Relaxed structures: InSe

Superlattices of InSe and InS were built with (001) interfaces. Each has n planes of Se and then n of S, and n was varied. Each stands free: its atoms and lattice relaxed, so the two kinds of layer share one in-plane lattice. The two pure crystals are given unstrained, in the same structure.

InSe (Fm-3m), relaxed in SG4 (VASP):
{"group": "Fm-3m", "cell": {"a": 5.79}, "sites": [["In", "4a", 0, 0, 0], ["Se", "4b", 0, 0, 0.5]]}

InSe (Fm-3m), relaxed in HSE12s (our DFT code):
{"group": "Fm-3m", "cell": {"a": 5.848}, "sites": [["In", "4a", 0, 0, 0], ["Se", "4b", 0, 0, 0.5]]}

In2SeS (P4/mmm), 1 + 1 superlattice, unstable to distortion according to a learned potential, relaxed in PBEsol (our DFT code):
{"group": "P4/mmm", "cell": {"a": 4.021, "c": 5.737}, "sites": [["In", "1a", 0, 0, 0], ["In", "1d", 0.5, 0.5, 0.5], ["S", "1c", 0.5, 0.5, 0], ["Se", "1b", 0, 0, 0.5]]}

In2SeS (P4/mmm), 1 + 1 superlattice, unstable to distortion according to a learned potential, relaxed in SG4 (VASP):
{"group": "P4/mmm", "cell": {"a": 4.009, "c": 5.72}, "sites": [["In", "1a", 0, 0, 0], ["In", "1d", 0.5, 0.5, 0.5], ["S", "1c", 0.5, 0.5, 0], ["Se", "1b", 0, 0, 0.5]]}

In2SeS (P4/mmm), 1 + 1 superlattice, unstable to distortion according to a learned potential, relaxed in HSE12s (our DFT code):
{"group": "P4/mmm", "cell": {"a": 4.055, "c": 5.75}, "sites": [["In", "1a", 0, 0, 0], ["In", "1d", 0.5, 0.5, 0.5], ["S", "1c", 0.5, 0.5, 0], ["Se", "1b", 0, 0, 0.5]]}

In2SeS (P4/mmm), 1 + 1 superlattice, unstable to distortion according to a learned potential, relaxed in HSE06 (our DFT code):
{"group": "P4/mmm", "cell": {"a": 4.06, "c": 5.762}, "sites": [["In", "1a", 0, 0, 0], ["In", "1d", 0.5, 0.5, 0.5], ["S", "1c", 0.5, 0.5, 0], ["Se", "1b", 0, 0, 0.5]]}

In2SeS (P4/nmm), 2 + 2 superlattice, unstable to distortion according to a learned potential, relaxed in PBEsol (our DFT code):
{"group": "P4/nmm", "origin": 2, "cell": {"a": 4.046, "c": 11.324}, "sites": [["In", "2c", 0.25, 0.25, 0.3811], ["In", "2c", 0.25, 0.25, 0.8667], ["S", "2c", 0.25, 0.25, 0.6232], ["Se", "2c", 0.25, 0.25, 0.1258]]}

In2SeS (P4/nmm), 2 + 2 superlattice, unstable to distortion according to a learned potential, relaxed in SG4 (VASP):
{"group": "P4/nmm", "origin": 2, "cell": {"a": 4.033, "c": 11.295}, "sites": [["In", "2c", 0.25, 0.25, 0.3811], ["In", "2c", 0.25, 0.25, 0.8666], ["S", "2c", 0.25, 0.25, 0.6231], ["Se", "2c", 0.25, 0.25, 0.1255]]}

In2SeS (P4/nmm), 2 + 2 superlattice, unstable to distortion according to a learned potential, relaxed in HSE12s (our DFT code):
{"group": "P4/nmm", "origin": 2, "cell": {"a": 4.09, "c": 11.312}, "sites": [["In", "2c", 0.25, 0.25, 0.3813], ["In", "2c", 0.25, 0.25, 0.8668], ["S", "2c", 0.25, 0.25, 0.6228], ["Se", "2c", 0.25, 0.25, 0.1261]]}

In2SeS (P4/nmm), 2 + 2 superlattice, unstable to distortion according to a learned potential, relaxed in HSE06 (our DFT code):
{"group": "P4/nmm", "origin": 2, "cell": {"a": 4.097, "c": 11.323}, "sites": [["In", "2c", 0.25, 0.25, 0.3812], ["In", "2c", 0.25, 0.25, 0.8667], ["S", "2c", 0.25, 0.25, 0.6229], ["Se", "2c", 0.25, 0.25, 0.1258]]}

In2SeS (P4/mmm), 3 + 3 superlattice, unstable to distortion according to a learned potential, relaxed in r2SCAN (our DFT code):
{"group": "P4/mmm", "cell": {"a": 4.069, "c": 17.281}, "sites": [["In", "1a", 0, 0, 0], ["In", "1d", 0.5, 0.5, 0.5], ["In", "2g", 0, 0, 0.3404], ["In", "2h", 0.5, 0.5, 0.1749], ["S", "1b", 0, 0, 0.5], ["S", "2h", 0.5, 0.5, 0.3374], ["Se", "1c", 0.5, 0.5, 0], ["Se", "2g", 0, 0, 0.1706]]}

In2SeS (P4/mmm), 3 + 3 superlattice, unstable to distortion according to a learned potential, relaxed in PBEsol (our DFT code):
{"group": "P4/mmm", "cell": {"a": 4.039, "c": 17.073}, "sites": [["In", "1a", 0, 0, 0], ["In", "1d", 0.5, 0.5, 0.5], ["In", "2g", 0, 0, 0.3401], ["In", "2h", 0.5, 0.5, 0.1745], ["S", "1b", 0, 0, 0.5], ["S", "2h", 0.5, 0.5, 0.3373], ["Se", "1c", 0.5, 0.5, 0], ["Se", "2g", 0, 0, 0.1705]]}

In2SeS (P4/mmm), 3 + 3 superlattice, unstable to distortion according to a learned potential, relaxed in SG4 (VASP):
{"group": "P4/mmm", "cell": {"a": 4.028, "c": 17.024}, "sites": [["In", "1a", 0, 0, 0], ["In", "1d", 0.5, 0.5, 0.5], ["In", "2g", 0, 0, 0.34], ["In", "2h", 0.5, 0.5, 0.1744], ["S", "1b", 0, 0, 0.5], ["S", "2h", 0.5, 0.5, 0.3371], ["Se", "1c", 0.5, 0.5, 0], ["Se", "2g", 0, 0, 0.1703]]}

In2SeS (P4/mmm), 3 + 3 superlattice, unstable to distortion according to a learned potential, relaxed in HSE12s (our DFT code):
{"group": "P4/mmm", "cell": {"a": 4.058, "c": 17.261}, "sites": [["In", "1a", 0, 0, 0], ["In", "1d", 0.5, 0.5, 0.5], ["In", "2g", 0, 0, 0.3405], ["In", "2h", 0.5, 0.5, 0.1752], ["S", "1b", 0, 0, 0.5], ["S", "2h", 0.5, 0.5, 0.3374], ["Se", "1c", 0.5, 0.5, 0], ["Se", "2g", 0, 0, 0.1708]]}

In2SeS (P4/mmm), 3 + 3 superlattice, unstable to distortion according to a learned potential, relaxed in HSE06 (our DFT code):
{"group": "P4/mmm", "cell": {"a": 4.042, "c": 17.519}, "sites": [["In", "1a", 0, 0, 0], ["In", "1d", 0.5, 0.5, 0.5], ["In", "2g", 0, 0, 0.341], ["In", "2h", 0.5, 0.5, 0.1762], ["S", "1b", 0, 0, 0.5], ["S", "2h", 0.5, 0.5, 0.3375], ["Se", "1c", 0.5, 0.5, 0], ["Se", "2g", 0, 0, 0.171]]}

In2SeS (P4/nmm), 4 + 4 superlattice, unstable to distortion according to a learned potential, relaxed in r2SCAN (our DFT code) (doubtful: the k-mesh, or the interpolation on it, may be too coarse):
{"group": "P4/nmm", "origin": 2, "cell": {"a": 4.133, "c": 22.442}, "sites": [["In", "2c", 0.25, 0.25, 0.064], ["In", "2c", 0.25, 0.25, 0.3195], ["In", "2c", 0.25, 0.25, 0.5609], ["In", "2c", 0.25, 0.25, 0.8046], ["S", "2c", 0.25, 0.25, 0.4396], ["S", "2c", 0.25, 0.25, 0.6823], ["Se", "2c", 0.25, 0.25, 0.1924], ["Se", "2c", 0.25, 0.25, 0.9355]]}

In2SeS (P4/nmm), 4 + 4 superlattice, unstable to distortion according to a learned potential, relaxed in PBEsol (our DFT code) (doubtful: the k-mesh, or the interpolation on it, may be too coarse):
{"group": "P4/nmm", "origin": 2, "cell": {"a": 4.09, "c": 22.307}, "sites": [["In", "2c", 0.25, 0.25, 0.0638], ["In", "2c", 0.25, 0.25, 0.3193], ["In", "2c", 0.25, 0.25, 0.561], ["In", "2c", 0.25, 0.25, 0.8047], ["S", "2c", 0.25, 0.25, 0.4396], ["S", "2c", 0.25, 0.25, 0.6827], ["Se", "2c", 0.25, 0.25, 0.1919], ["Se", "2c", 0.25, 0.25, 0.9353]]}

In2SeS (P4/nmm), 4 + 4 superlattice, unstable to distortion according to a learned potential, relaxed in SG4 (VASP) (doubtful: the k-mesh, or the interpolation on it, may be too coarse):
{"group": "P4/nmm", "origin": 2, "cell": {"a": 4.075, "c": 22.263}, "sites": [["In", "2c", 0.25, 0.25, 0.0636], ["In", "2c", 0.25, 0.25, 0.3192], ["In", "2c", 0.25, 0.25, 0.561], ["In", "2c", 0.25, 0.25, 0.8047], ["S", "2c", 0.25, 0.25, 0.4395], ["S", "2c", 0.25, 0.25, 0.6828], ["Se", "2c", 0.25, 0.25, 0.1917], ["Se", "2c", 0.25, 0.25, 0.9353]]}

In2SeS (P4/nmm), 4 + 4 superlattice, unstable to distortion according to a learned potential, relaxed in HSE12s (our DFT code) (doubtful: the k-mesh, or the interpolation on it, may be too coarse):
{"group": "P4/nmm", "origin": 2, "cell": {"a": 4.129, "c": 22.349}, "sites": [["In", "2c", 0.25, 0.25, 0.064], ["In", "2c", 0.25, 0.25, 0.3196], ["In", "2c", 0.25, 0.25, 0.5609], ["In", "2c", 0.25, 0.25, 0.8044], ["S", "2c", 0.25, 0.25, 0.4396], ["S", "2c", 0.25, 0.25, 0.682], ["Se", "2c", 0.25, 0.25, 0.1925], ["Se", "2c", 0.25, 0.25, 0.9355]]}

In2SeS (P4/nmm), 4 + 4 superlattice, unstable to distortion according to a learned potential, relaxed in HSE06 (our DFT code) (doubtful: the k-mesh, or the interpolation on it, may be too coarse):
{"group": "P4/nmm", "origin": 2, "cell": {"a": 4.137, "c": 22.368}, "sites": [["In", "2c", 0.25, 0.25, 0.0641], ["In", "2c", 0.25, 0.25, 0.3197], ["In", "2c", 0.25, 0.25, 0.5609], ["In", "2c", 0.25, 0.25, 0.8043], ["S", "2c", 0.25, 0.25, 0.4395], ["S", "2c", 0.25, 0.25, 0.6819], ["Se", "2c", 0.25, 0.25, 0.1924], ["Se", "2c", 0.25, 0.25, 0.9354]]}

InS (Fm-3m), unstable to distortion according to a learned potential, relaxed in r2SCAN (our DFT code):
{"group": "Fm-3m", "cell": {"a": 5.636}, "sites": [["In", "4a", 0, 0, 0], ["S", "4b", 0, 0, 0.5]]}

InS (Fm-3m), unstable to distortion according to a learned potential, relaxed in SG4 (VASP):
{"group": "Fm-3m", "cell": {"a": 5.571}, "sites": [["In", "4a", 0, 0, 0], ["S", "4b", 0, 0, 0.5]]}

InS (Fm-3m), unstable to distortion according to a learned potential, relaxed in HSE12s (our DFT code):
{"group": "Fm-3m", "cell": {"a": 5.623}, "sites": [["In", "4a", 0, 0, 0], ["S", "4b", 0, 0, 0.5]]}

InS (Fm-3m), unstable to distortion according to a learned potential, relaxed in HSE06 (our DFT code):
{"group": "Fm-3m", "cell": {"a": 5.633}, "sites": [["In", "4a", 0, 0, 0], ["S", "4b", 0, 0, 0.5]]}
